Relaxed surfaces of Mo3Pt (Pm-3n)

Miller indices refer to the conventional cell with roughly a = 5.0 Å. A slab's termination, or an adsorbate's site, needn't be the most stable one. Unless it was free, the lattice is the bulk crystal's, which may come from another functional.

A (211) slab (24 Mo and 8 Pt atoms), relaxed in RPBE:
32
Lattice="7.1153 0 0 0 8.7145 0 0 0 21.7691" pbc="T T F"
Mo 1.11 2.208 7.674
Mo 6.005 6.565 7.674
Pt 3.657 1.33 7.78
Pt 3.458 5.687 7.78
Mo 5.359 3.38 7.96
Mo 1.756 7.737 7.96
Mo 6.378 0.791 8.402
Mo 0.737 5.148 8.402
Mo 2.639 3.622 9.206
Mo 4.476 7.979 9.206
Mo 1.741 0.75 9.743
Mo 5.374 5.107 9.743
Pt 7.111 2.965 10.032
Pt 0.005 7.323 10.032
Mo 4.457 2.183 10.314
Mo 2.658 6.54 10.314
Mo 6.216 0.722 11.455
Mo 0.899 5.079 11.455
Pt 3.553 4.297 11.737
Pt 3.562 8.654 11.737
Mo 1.817 2.155 12.026
Mo 5.299 6.512 12.026
Mo 6.197 3.64 12.563
Mo 0.919 7.997 12.563
Mo 4.295 2.114 13.368
Mo 2.821 6.471 13.368
Mo 1.802 3.882 13.809
Mo 5.314 8.24 13.809
Pt 7.016 1.575 13.989
Pt 0.099 5.932 13.989
Mo 2.447 0.697 14.096
Mo 4.668 5.054 14.096

A (211) slab with OH added as an adsorbate (1 H, 24 Mo, 1 O and 8 Pt atoms), relaxed in RPBE with the first 16 atoms held:
34
Lattice="7.1153 0 0 0 8.7145 0 0 0 21.7691" pbc="T T F"
Mo 1.11 2.208 6.424
Mo 6.005 6.565 6.424
Pt 3.657 1.33 6.53
Pt 3.458 5.687 6.53
Mo 5.359 3.38 6.71
Mo 1.756 7.737 6.71
Mo 6.378 0.791 7.152
Mo 0.737 5.148 7.152
Mo 2.639 3.622 7.956
Mo 4.476 7.979 7.956
Mo 1.741 0.75 8.493
Mo 5.374 5.107 8.493
Pt 7.111 2.965 8.782
Pt 0.005 7.323 8.782
Mo 4.457 2.183 9.064
Mo 2.658 6.54 9.064
Mo 6.193 0.732 10.226
Mo 0.9 5.081 10.185
Pt 3.557 4.264 10.504
Pt 3.544 8.699 10.488
Mo 5.294 6.522 10.719
Mo 1.772 2.144 10.812
Mo 6.214 3.633 11.331
Mo 0.904 7.966 11.293
Mo 2.845 6.474 12.074
Mo 4.261 2.098 12.227
Mo 5.286 8.182 12.546
Mo 1.781 3.837 12.607
Pt 0.045 5.885 12.71
Pt 6.993 1.518 12.769
Mo 2.373 0.562 12.861
Mo 4.625 5.005 12.952
O 3.638 3.393 13.991
H 3.765 3.109 14.91

A (211) slab with OH added as an adsorbate (1 H, 24 Mo, 1 O and 8 Pt atoms), relaxed in RPBE with the first 16 atoms held:
34
Lattice="7.1153 0 0 0 8.7145 0 0 0 21.7691" pbc="T T F"
Mo 1.11 2.208 6.424
Mo 6.005 6.565 6.424
Pt 3.657 1.33 6.53
Pt 3.458 5.687 6.53
Mo 5.359 3.38 6.71
Mo 1.756 7.737 6.71
Mo 6.378 0.791 7.152
Mo 0.737 5.148 7.152
Mo 2.639 3.622 7.956
Mo 4.476 7.979 7.956
Mo 1.741 0.75 8.493
Mo 5.374 5.107 8.493
Pt 7.111 2.965 8.782
Pt 0.005 7.323 8.782
Mo 4.457 2.183 9.064
Mo 2.658 6.54 9.064
Mo 6.218 0.72 10.185
Mo 0.924 5.08 10.215
Pt 3.556 4.339 10.502
Pt 3.555 8.619 10.51
Mo 1.835 2.173 10.72
Mo 5.321 6.491 10.768
Mo 6.209 3.62 11.29
Mo 0.927 7.99 11.296
Mo 4.291 2.101 12.114
Mo 2.877 6.52 12.354
Mo 5.427 8.217 12.515
Mo 1.832 3.809 12.559
Pt 7.099 1.57 12.694
Pt 0.12 5.872 12.723
Mo 4.714 5.015 12.856
Mo 2.53 0.603 12.963
O 2.706 7.635 14.229
H 1.849 7.385 14.63
